Relaxed surfaces of Na2ZnB2O5 (C2/c)

Miller indices refer to the conventional cell with roughly a = 10.9 Å, b = 7.3 Å, c = 7.0 Å, beta = 125.5°. A slab's termination, or an adsorbate's site, needn't be the most stable one. Unless it was free, the lattice is the bulk crystal's, which may come from another functional.

A (111) slab (16 B, 16 Na, 40 O and 8 Zn atoms), relaxed in r2SCAN:
80
Lattice="6.8017 0 0 0.7344 10.4067 0 0 0 28.4848" pbc="T T F"
O 1.731 3.709 8.087
O 1.314 7.274 8.174
O 2.238 9.51 8.281
Zn 1.852 5.533 8.375
Na 6.336 3.177 8.562
B 2.909 3.253 8.611
O 4.067 3.972 8.617
B 2.196 8.242 8.602
Na 4.387 9.848 8.887
O 2.89 1.985 9.248
O 3.269 7.824 9.554
Na 1.135 0.36 10.016
O 2.259 5.775 10.329
B 3.307 6.643 10.29
Na 6.706 6.689 10.262
O 6.376 1.947 10.547
Zn 4.439 4.428 10.503
B 3.305 1.885 10.587
O 6.396 4.309 10.935
O 6.414 9.126 10.927
O 3.465 0.602 11.041
O 4.468 6.347 10.96
B 6.598 3.032 11.345
O 3.486 2.968 11.383
Zn 5.373 0.56 11.495
Na 4.124 8.693 11.787
B 7.407 8.764 11.787
O 1.752 9.466 11.947
Na 1.933 4.569 12.23
O 7.199 7.558 12.496
O 0.319 2.86 12.654
Na 5.603 5.757 13.052
O 5.749 1.01 13.354
Na 3.437 1.725 13.422
B 6.919 1.694 13.433
B 0.917 7.361 13.793
O 4.086 7.504 13.847
Zn 2.143 9.836 13.807
O 1.156 6.063 14.136
O 3.317 4.174 14.222
O 1.137 1.333 14.263
O 4.032 9.851 14.348
O 1.102 8.41 14.638
Zn 3.046 6.078 14.678
B 4.271 8.553 14.692
Na 1.017 3.783 15.063
B 4.337 3.814 15.052
O 5.506 4.497 15.131
Na 6.387 10.158 15.433
O 4.134 2.647 15.831
O 4.791 8.357 15.989
Na 2.52 0.938 16.255
O 3.436 6.448 16.538
Na 1.064 7.222 16.698
B 4.583 7.15 16.697
Zn 5.882 4.948 16.99
O 0.968 2.54 17.102
B 4.657 2.476 17.14
O 0.989 4.906 17.444
O 0.72 9.567 17.525
O 4.859 1.199 17.55
O 5.576 6.788 17.557
B 1.149 3.623 17.898
O 4.879 3.56 17.938
Zn 6.816 1.079 17.982
Na 5.284 9.225 18.223
B 1.881 9.272 18.195
O 2.93 10.139 18.156
Na 3.318 5.147 18.468
O 1.919 8.09 18.931
O 1.564 3.523 19.236
Na 0.801 6.066 19.597
O 0.387 1.536 19.868
B 1.545 2.254 19.874
Na 4.92 2.331 19.922
B 2.993 7.672 19.883
Zn 3.336 10.381 20.11
O 2.95 6.404 20.204
O 3.875 8.641 20.311
O 2.722 1.799 20.398
